Relaxed crystal structures

BaSn (Cmcm), relaxed in r2SCAN+rVV10:
{"group": "Cmcm", "cell": {"a": 5.342, "b": 12.545, "c": 4.675}, "sites": [["Ba", "4c", 0, 0.1351, 0.25], ["Sn", "4c", 0, 0.4271, 0.25]]}

BaSb (C2/m), relaxed in r2SCAN+rVV10:
{"group": "C2/m", "cell": {"a": 12.537, "b": 4.843, "c": 5.283, "beta": 100.33}, "sites": [["Ba", "4i", 0.1246, 0, 0.2359], ["Sb", "4i", 0.4059, 0, 0.3008]]}

BaSb (Immm), relaxed in r2SCAN+rVV10:
{"group": "Immm", "cell": {"a": 5.138, "b": 9.245, "c": 7.633}, "sites": [["Ba", "4g", 0, 0.2786, 0], ["Sb", "4i", 0, 0, 0.3135]]}

BaSb (C2/m), relaxed in r2SCAN:
{"group": "C2/m", "cell": {"a": 12.624, "b": 4.88, "c": 5.323, "beta": 100.28}, "sites": [["Ba", "4i", 0.1247, 0, 0.2382], ["Sb", "4i", 0.4063, 0, 0.3018]]}

Ba3Sb2 (P-3m1), relaxed in r2SCAN+rVV10:
{"group": "P-3m1", "cell": {"a": 5.889, "c": 7.326}, "sites": [["Ba", "1a", 0, 0, 0], ["Ba", "2d", "1/3", "2/3", 0.6972], ["Sb", "2d", "1/3", "2/3", 0.2123]]}

Ca3Sb2 (P-3m1), relaxed in r2SCAN+rVV10:
{"group": "P-3m1", "cell": {"a": 5.13, "c": 7.311}, "sites": [["Ca", "1a", 0, 0, 0], ["Ca", "2d", "1/3", "2/3", 0.6645], ["Sb", "2d", "1/3", "2/3", 0.222]]}

BaSb (P63/mmc), relaxed in r2SCAN+rVV10:
{"group": "P6_3/mmc", "cell": {"a": 5.474, "c": 13.119}, "sites": [["Ba", "2a", 0, 0, 0], ["Ba", "2c", "1/3", "2/3", 0.25], ["Sb", "4f", "1/3", "2/3", 0.6378]]}

BaSb (P-6m2), relaxed in r2SCAN+rVV10:
{"group": "P-6m2", "cell": {"a": 5.434, "c": 6.685}, "sites": [["Ba", "1c", "1/3", "2/3", 0], ["Ba", "1f", "2/3", "1/3", 0.5], ["Sb", "2g", 0, 0, 0.2238]]}

BaSb (P63/mmc), relaxed in r2SCAN+rVV10:
{"group": "P6_3/mmc", "cell": {"a": 5.446, "c": 6.551}, "sites": [["Ba", "2c", "1/3", "2/3", 0.25], ["Sb", "2a", 0, 0, 0]]}
